Relaxed structures from a DFT study of Mn on Ga's site at the As core of the 30° Shockley partial in GaAs (F-43m)

They can include metastable forms and reference structures, such as a clean host or a free molecule. Learned potentials proposed many of the starting structures, and made any amorphous part.

The defect in the dipole's cell (As288Ga287Mn, charge +2, net moment 4 μB), relaxed in r2SCAN:
576
Lattice="21.4436 -19.6645 0.9696 20.3312 19.6645 -0.8532 0 0 16.0337" pbc="T T T"
As 12.492 9.407 -0.358
Ga 28.723 10.225 -0.291
As 17.194 6.134 -0.184
As 24.152 6.122 -0.154
Ga 19.514 6.939 -0.154
Ga 26.458 6.936 -0.206
As 19.484 9.393 -0.169
As 26.426 9.387 -0.214
Ga 14.826 10.213 -0.234
Ga 21.8 10.199 -0.164
As 14.852 12.676 -0.208
Ga 24.105 13.46 -0.159
As 21.914 2.851 -0.07
Ga 17.261 3.682 -0.117
Ga 24.22 3.669 -0.096
As 21.796 12.653 -0.13
Ga 17.181 13.486 -0.139
As 24.117 15.908 -0.083
Ga 15.215 0.419 0.045
Ga 22.026 0.398 0.047
As 17.248 15.945 -0.049
Ga 19.578 16.776 -0.027
As 12.969 -0.449 0.115
Ga 26.862 -2.861 0.241
Ga 12.984 -2.909 0.273
As 29.294 -6.941 0.406
As 31.64 -3.589 0.397
Ga 10.725 -6.296 0.462
Ga 31.621 -6.072 0.498
As 10.751 -3.884 0.457
As 8.389 -7.006 0.587
Ga 6.082 -2.96 0.668
Ga 33.993 -2.812 0.859
As 6.184 -0.527 0.851
Ga 3.955 0.411 0.995
As 41.221 -0.425 1.104
Ga 38.932 0.414 1.167
As 4.246 2.859 1.226
As 34.161 -0.37 1.29
Ga 6.621 3.63 1.337
As 6.655 6.109 1.403
Ga 34.489 3.748 1.506
As 34.53 6.19 1.541
As 9.553 -0.567 1.62
Ga 8.991 6.926 1.569
Ga 11.328 10.252 1.62
As 11.429 2.822 1.7
As 32.192 2.99 1.679
As 13.691 6.137 1.724
Ga 29.91 6.997 1.673
As 29.892 9.437 1.691
Ga 13.743 3.68 1.801
As 27.624 6.133 1.79
Ga 16.017 6.947 1.805
As 15.999 9.405 1.783
As 22.961 9.39 1.837
Ga 18.323 10.212 1.833
Ga 25.271 10.202 1.799
As 25.263 12.654 1.828
As 18.433 2.859 1.911
As 25.384 2.854 1.912
Ga 20.746 3.67 1.922
Ga 27.682 3.678 1.852
As 20.679 6.124 1.86
Ga 22.992 6.935 1.851
As 18.336 12.671 1.869
Ga 20.654 13.485 1.885
As 23.219 -0.421 2.05
As 30.043 -0.413 1.956
Ga 11.745 0.398 2.038
Ga 25.521 0.4 2.012
As 20.704 15.943 1.971
Ga 23.019 16.772 1.953
As 16.272 -0.411 2.107
Ga 18.572 0.409 2.068
As 18.733 -16.787 2.214
Ga 21.047 -15.957 2.181
As 21.044 -3.684 2.191
Ga 16.405 -2.865 2.211
Ga 23.358 -2.873 2.195
As 21.112 -13.502 2.26
Ga 16.501 -12.667 2.316
Ga 23.435 -12.688 2.273
As 16.506 -10.217 2.337
As 23.455 -10.23 2.298
Ga 18.815 -9.404 2.294
Ga 25.781 -9.42 2.343
As 18.791 -6.951 2.274
As 25.77 -6.961 2.312
Ga 14.155 -6.152 2.345
Ga 21.105 -6.139 2.261
As 14.111 -3.697 2.295
As 28.052 -3.683 2.288
Ga 30.371 -2.826 2.325
Ga 28.095 -6.139 2.383
Ga 9.533 -2.952 2.364
Ga 32.166 0.65 2.387
As 30.451 -10.261 2.49
Ga 11.876 -9.436 2.464
As 11.86 -6.992 2.486
As 32.791 -6.935 2.537
Ga 7.234 -6.191 2.606
As 7.239 -3.744 2.651
Mn 7.508 0.418 2.736
Ga 35.13 -6.152 2.754
As 35.187 -3.691 2.844
Ga 37.54 -2.891 2.931
As 2.831 -0.429 2.987
Ga 0.55 0.421 3.037
As 37.787 -0.436 3.152
Ga 35.503 0.366 3.258
As 7.853 2.805 3.376
As 35.618 2.855 3.465
Ga 10.185 3.62 3.634
As 10.182 6.097 3.606
Ga 33.381 6.991 3.563
Ga 31.086 3.845 3.691
As 31.053 6.26 3.681
Ga 12.504 6.946 3.705
As 12.499 9.417 3.652
Ga 28.736 10.227 3.714
As 14.925 2.86 3.848
As 28.844 2.858 3.845
As 17.189 6.128 3.826
Ga 26.466 6.948 3.799
As 19.488 9.396 3.839
As 26.432 9.4 3.793
Ga 14.828 10.225 3.775
Ga 21.805 10.21 3.844
As 14.845 12.689 3.804
Ga 24.127 13.488 3.847
As 21.918 2.854 3.935
Ga 17.251 3.672 3.896
Ga 24.222 3.67 3.911
As 24.16 6.125 3.853
Ga 19.51 6.939 3.856
As 21.813 12.669 3.877
Ga 17.175 13.49 3.875
As 24.176 15.95 3.925
Ga 22.061 0.401 4.044
Ga 28.914 0.376 3.981
As 17.231 15.949 3.971
Ga 19.557 16.777 3.988
As 19.765 -0.416 4.062
As 26.628 -0.425 4.059
Ga 15.041 0.413 4.077
As 22.19 -16.783 4.181
Ga 17.578 -15.962 4.231
Ga 24.526 -15.962 4.196
As 17.576 -3.687 4.212
As 24.533 -3.693 4.223
Ga 19.879 -2.87 4.185
As 12.712 -0.428 4.169
As 17.644 -13.503 4.305
As 24.592 -13.504 4.279
Ga 19.955 -12.682 4.27
Ga 26.926 -12.692 4.348
As 19.97 -10.225 4.297
Ga 22.288 -9.412 4.296
As 15.328 -6.96 4.335
As 22.269 -6.956 4.274
Ga 17.633 -6.141 4.278
Ga 24.591 -6.148 4.3
Ga 12.928 -2.876 4.284
Ga 26.851 -2.87 4.257
As 13.051 -10.237 4.435
As 26.955 -10.228 4.361
Ga 15.352 -9.409 4.351
As 29.299 -6.935 4.413
As 31.657 -3.586 4.402
Ga 29.288 -9.409 4.467
Ga 10.664 -6.122 4.469
Ga 31.628 -6.07 4.504
As 10.617 -3.637 4.462
As 8.382 -6.987 4.593
Ga 6.15 -2.857 4.696
As 6.355 -0.381 4.807
Ga 34.035 -2.848 4.853
Ga 32.25 0.647 4.87
Ga 4.048 0.422 4.981
As 41.152 -0.422 5.132
Ga 38.863 0.417 5.209
As 4.255 2.881 5.223
As 34.376 -0.434 5.286
Ga 6.612 3.703 5.297
As 6.649 6.157 5.394
Ga 34.51 3.753 5.483
As 34.539 6.193 5.548
As 32.229 2.972 5.643
Ga 8.994 6.937 5.57
Ga 11.329 10.258 5.63
As 11.394 2.801 5.725
As 13.681 6.121 5.739
Ga 29.905 7.005 5.71
As 29.891 9.444 5.709
Ga 13.728 3.657 5.822
Ga 27.674 3.682 5.831
As 27.619 6.138 5.798
Ga 16.01 6.938 5.815
As 15.997 9.399 5.789
As 22.96 9.389 5.844
Ga 18.322 10.208 5.84
Ga 25.269 10.2 5.807
As 25.255 12.651 5.84
As 18.438 2.859 5.917
As 25.378 2.854 5.921
Ga 20.75 3.67 5.928
As 20.682 6.125 5.866
Ga 22.994 6.935 5.855
As 18.339 12.668 5.873
Ga 20.658 13.486 5.888
Ga 23.025 16.782 5.945
As 16.294 -0.418 6.049
As 30.241 -0.356 5.952
Ga 18.588 0.408 6.038
Ga 25.485 0.399 6.049
As 20.71 15.944 5.97
As 23.193 -0.424 6.076
As 18.717 -16.785 6.226
Ga 21.034 -15.953 6.19
As 21.041 -3.687 6.204
Ga 16.406 -2.871 6.202
Ga 23.354 -2.876 6.207
Ga 11.614 0.393 6.25
As 21.107 -13.498 6.269
Ga 16.508 -12.665 6.321
Ga 23.429 -12.678 6.28
As 16.508 -10.215 6.348
As 23.455 -10.222 6.305
Ga 18.817 -9.404 6.305
As 18.79 -6.951 6.287
As 25.778 -6.95 6.32
Ga 14.159 -6.158 6.337
Ga 21.103 -6.141 6.272
As 14.112 -3.705 6.268
As 28.076 -3.662 6.292
Ga 30.401 -2.789 6.323
Ga 11.876 -9.437 6.435
Ga 25.782 -9.41 6.353
As 11.86 -6.993 6.42
Ga 28.106 -6.124 6.39
As 30.453 -10.253 6.498
As 32.788 -6.93 6.549
Ga 7.221 -6.195 6.614
Ga 9.518 -2.992 6.597
As 7.215 -3.748 6.687
Ga 35.126 -6.148 6.775
As 35.172 -3.687 6.88
As 2.838 -0.416 6.944
Ga 7.316 0.447 6.938
Ga 37.52 -2.878 6.953
Ga 0.56 0.428 7.008
As 9.496 -0.6 7.231
As 37.704 -0.417 7.209
Ga 35.406 0.442 7.345
As 7.757 2.856 7.322
As 35.599 2.901 7.485
Ga 10.149 3.607 7.643
As 10.156 6.086 7.615
Ga 33.375 6.995 7.567
Ga 31.089 3.727 7.678
As 31.073 6.179 7.678
Ga 12.489 6.936 7.713
As 12.493 9.41 7.66
Ga 28.721 10.23 7.72
As 28.817 2.882 7.843
As 17.196 6.135 7.834
Ga 26.459 6.936 7.81
As 19.487 9.397 7.848
As 26.426 9.389 7.801
Ga 14.827 10.215 7.783
As 14.852 12.678 7.81
Ga 29 0.437 7.916
As 14.951 2.856 7.855
As 21.915 2.851 7.946
Ga 17.263 3.683 7.901
Ga 24.22 3.669 7.92
As 24.152 6.122 7.863
Ga 19.515 6.941 7.864
Ga 21.803 10.207 7.853
As 21.803 12.664 7.887
Ga 17.181 13.487 7.878
Ga 24.112 13.479 7.858
As 24.133 15.934 7.934
As 26.7 -0.412 8.035
As 17.247 15.946 7.968
Ga 19.575 16.778 7.992
As 12.96 -0.454 8.136
As 19.723 -0.415 8.077
Ga 15.208 0.415 8.06
Ga 22.026 0.397 8.062
As 22.191 -16.778 8.181
Ga 17.577 -15.956 8.247
Ga 24.523 -15.947 8.192
As 17.56 -3.684 8.22
As 24.543 -3.686 8.229
Ga 19.866 -2.868 8.193
As 17.643 -13.499 8.316
As 24.59 -13.494 8.284
Ga 19.955 -12.68 8.281
As 19.973 -10.224 8.306
Ga 22.291 -9.41 8.307
As 15.314 -6.958 8.344
As 22.275 -6.954 8.283
Ga 17.622 -6.139 8.287
Ga 24.596 -6.143 8.308
Ga 12.983 -2.914 8.288
Ga 26.863 -2.862 8.258
Ga 26.924 -12.686 8.358
As 13.031 -10.219 8.44
As 26.953 -10.224 8.372
Ga 15.341 -9.41 8.359
As 29.295 -6.935 8.424
As 31.641 -3.587 8.415
Ga 29.287 -9.409 8.476
Ga 10.727 -6.299 8.471
Ga 31.622 -6.069 8.516
As 10.751 -3.889 8.466
As 8.387 -6.998 8.594
Ga 6.095 -2.893 8.719
Ga 33.994 -2.811 8.877
As 6.129 -0.422 8.88
Ga 3.894 0.449 8.999
As 41.209 -0.422 9.128
Ga 38.924 0.415 9.189
As 4.218 2.889 9.234
As 34.164 -0.368 9.309
Ga 6.582 3.69 9.311
As 6.638 6.147 9.406
Ga 34.49 3.749 9.523
As 34.53 6.191 9.557
Ga 8.984 6.932 9.584
Ga 11.327 10.254 9.638
As 11.428 2.813 9.705
As 32.193 2.991 9.696
As 13.689 6.133 9.741
Ga 29.91 6.995 9.685
As 29.892 9.434 9.7
As 9.573 -0.616 9.763
Ga 13.744 3.676 9.818
As 27.624 6.132 9.806
Ga 16.016 6.945 9.822
As 15.998 9.404 9.8
Ga 18.322 10.212 9.85
Ga 25.27 10.2 9.815
As 25.261 12.652 9.842
As 18.435 2.858 9.928
As 25.384 2.853 9.929
Ga 20.747 3.67 9.938
Ga 27.682 3.676 9.868
As 20.68 6.124 9.877
Ga 22.992 6.935 9.867
As 22.96 9.389 9.853
As 18.336 12.671 9.886
Ga 20.655 13.486 9.901
As 30.043 -0.412 9.973
Ga 25.521 0.399 10.028
As 20.706 15.944 9.988
Ga 23.021 16.774 9.967
As 16.278 -0.415 10.118
As 23.219 -0.422 10.065
Ga 11.76 0.397 10.071
Ga 18.576 0.408 10.081
As 18.729 -16.786 10.232
Ga 21.041 -15.953 10.198
As 21.044 -3.686 10.207
Ga 16.409 -2.869 10.226
Ga 23.358 -2.875 10.212
As 21.109 -13.499 10.279
Ga 16.502 -12.668 10.333
Ga 23.43 -12.682 10.292
As 23.453 -10.226 10.317
Ga 18.816 -9.405 10.312
As 18.791 -6.951 10.291
As 25.77 -6.957 10.332
Ga 21.105 -6.14 10.278
As 14.116 -3.704 10.307
As 28.052 -3.681 10.306
Ga 30.371 -2.825 10.342
As 16.506 -10.217 10.353
Ga 25.778 -9.414 10.364
Ga 14.158 -6.159 10.359
Ga 28.095 -6.137 10.402
Ga 9.552 -3.007 10.398
Ga 32.167 0.651 10.404
As 30.45 -10.257 10.508
Ga 11.878 -9.443 10.475
As 11.864 -7.001 10.493
As 32.791 -6.934 10.555
Ga 7.232 -6.201 10.617
As 7.247 -3.757 10.665
Ga 35.13 -6.152 10.772
Ga 7.49 0.418 10.761
As 35.187 -3.691 10.862
Ga 37.54 -2.891 10.949
As 2.822 -0.426 11.003
Ga 0.543 0.424 11.061
As 37.787 -0.436 11.176
Ga 35.502 0.367 11.279
As 7.799 2.825 11.3
As 35.618 2.857 11.484
Ga 10.174 3.588 11.635
As 10.165 6.073 11.618
Ga 33.38 6.992 11.58
Ga 31.086 3.847 11.708
As 31.052 6.261 11.697
Ga 12.492 6.931 11.72
As 12.493 9.407 11.668
Ga 28.738 10.216 11.726
As 17.189 6.127 11.842
Ga 26.465 6.945 11.815
As 26.432 9.395 11.808
Ga 14.823 10.219 11.792
As 14.843 12.684 11.821
As 14.928 2.856 11.863
As 28.844 2.858 11.862
Ga 17.253 3.672 11.912
Ga 24.222 3.668 11.927
As 24.16 6.123 11.869
Ga 19.51 6.937 11.873
As 19.487 9.395 11.856
Ga 21.804 10.207 11.861
As 21.813 12.666 11.893
Ga 17.174 13.487 11.892
Ga 24.127 13.482 11.864
As 24.177 15.941 11.937
Ga 28.914 0.376 11.998
As 21.919 2.852 11.952
As 17.231 15.947 11.988
Ga 19.558 16.775 12.005
As 19.766 -0.417 12.078
As 26.627 -0.425 12.076
Ga 15.063 0.41 12.091
Ga 22.062 0.4 12.06
As 22.184 -16.781 12.198
Ga 24.515 -15.951 12.215
As 17.577 -3.688 12.229
As 24.532 -3.694 12.241
Ga 19.88 -2.87 12.201
As 12.744 -0.439 12.183
Ga 17.579 -15.961 12.251
As 17.644 -13.503 12.324
As 24.588 -13.498 12.3
Ga 19.955 -12.682 12.29
As 19.969 -10.225 12.316
Ga 22.288 -9.413 12.317
As 22.269 -6.957 12.294
Ga 17.633 -6.141 12.295
Ga 24.59 -6.149 12.322
Ga 12.943 -2.889 12.3
Ga 26.85 -2.87 12.275
Ga 26.922 -12.689 12.371
As 26.954 -10.227 12.382
Ga 15.351 -9.411 12.367
As 15.328 -6.962 12.352
As 29.299 -6.935 12.431
As 31.657 -3.586 12.419
As 13.05 -10.237 12.453
Ga 29.287 -9.409 12.486
Ga 10.675 -6.152 12.484
Ga 31.627 -6.07 12.521
As 10.642 -3.677 12.48
As 8.387 -7.004 12.601
Ga 6.165 -2.906 12.717
As 6.402 -0.444 12.821
Ga 34.034 -2.848 12.871
Ga 32.248 0.648 12.888
Ga 4.087 0.413 12.962
As 41.159 -0.425 13.158
Ga 38.868 0.416 13.233
As 4.253 2.868 13.232
As 34.374 -0.434 13.305
Ga 6.606 3.664 13.31
As 6.653 6.127 13.403
Ga 34.51 3.754 13.502
As 34.537 6.194 13.567
Ga 8.991 6.926 13.587
Ga 11.327 10.253 13.646
As 11.391 2.792 13.734
As 32.228 2.974 13.661
Ga 29.905 7.005 13.727
As 29.89 9.442 13.727
Ga 13.725 3.654 13.834
Ga 27.674 3.682 13.848
As 13.678 6.117 13.753
As 27.619 6.137 13.815
Ga 16.008 6.936 13.83
As 15.995 9.397 13.805
Ga 25.267 10.191 13.823
As 18.439 2.858 13.934
As 25.378 2.853 13.939
Ga 20.75 3.669 13.945
As 20.681 6.123 13.883
Ga 22.993 6.931 13.872
As 22.958 9.384 13.861
Ga 18.321 10.206 13.856
As 25.254 12.64 13.856
As 18.339 12.666 13.89
Ga 20.658 13.483 13.905
As 30.239 -0.356 13.969
As 20.713 15.942 13.985
Ga 23.031 16.774 13.958
As 16.303 -0.418 14.07
As 23.192 -0.424 14.094
Ga 18.595 0.408 14.056
Ga 25.484 0.399 14.067
As 18.72 -16.786 14.246
Ga 21.038 -15.956 14.213
As 21.04 -3.686 14.222
Ga 16.41 -2.871 14.221
Ga 23.353 -2.875 14.225
Ga 11.645 0.385 14.243
As 21.108 -13.5 14.29
Ga 16.507 -12.664 14.339
Ga 23.431 -12.682 14.305
As 23.456 -10.225 14.326
Ga 18.816 -9.403 14.324
As 25.779 -6.955 14.341
As 18.789 -6.95 14.306
Ga 21.102 -6.14 14.291
As 14.118 -3.707 14.29
As 28.075 -3.663 14.31
Ga 30.4 -2.789 14.34
As 16.506 -10.214 14.367
Ga 25.785 -9.417 14.377
As 11.863 -6.998 14.446
Ga 14.161 -6.16 14.357
Ga 28.106 -6.126 14.408
As 30.452 -10.262 14.514
Ga 11.876 -9.441 14.456
As 32.787 -6.935 14.565
Ga 7.229 -6.233 14.629
Ga 9.531 -3.033 14.596
As 7.232 -3.801 14.694
Ga 35.125 -6.151 14.792
As 35.172 -3.689 14.897
Ga 37.52 -2.88 14.97
As 2.89 -0.426 14.95
Ga 0.595 0.419 15.026
Ga 7.356 0.406 14.954
As 9.539 -0.634 15.16
As 37.703 -0.418 15.227
As 7.766 2.826 15.337
Ga 35.406 0.442 15.363
As 35.599 2.901 15.503
As 10.156 6.076 15.63
Ga 33.373 6.996 15.587
Ga 10.155 3.594 15.663
Ga 31.087 3.728 15.696
As 31.072 6.181 15.698
Ga 12.487 6.932 15.729
Ga 28.999 0.437 15.933
As 14.948 2.858 15.871
As 28.816 2.882 15.86
As 19.723 -0.414 16.098
As 26.699 -0.412 16.053
As 22.203 -16.786 16.201
Ga 24.54 -15.969 16.22
As 17.56 -3.682 16.241
As 24.542 -3.686 16.246
Ga 19.866 -2.867 16.212
Ga 17.578 -15.957 16.265
As 17.642 -13.499 16.334
As 24.598 -13.512 16.304
Ga 19.954 -12.681 16.3
As 19.973 -10.224 16.324
Ga 22.291 -9.41 16.325
As 22.275 -6.954 16.3
Ga 17.62 -6.138 16.306
Ga 24.596 -6.143 16.326
Ga 26.937 -12.719 16.38
As 26.959 -10.248 16.392
Ga 15.339 -9.409 16.378
As 15.312 -6.956 16.365
As 13.03 -10.218 16.463
Ga 29.287 -9.416 16.492
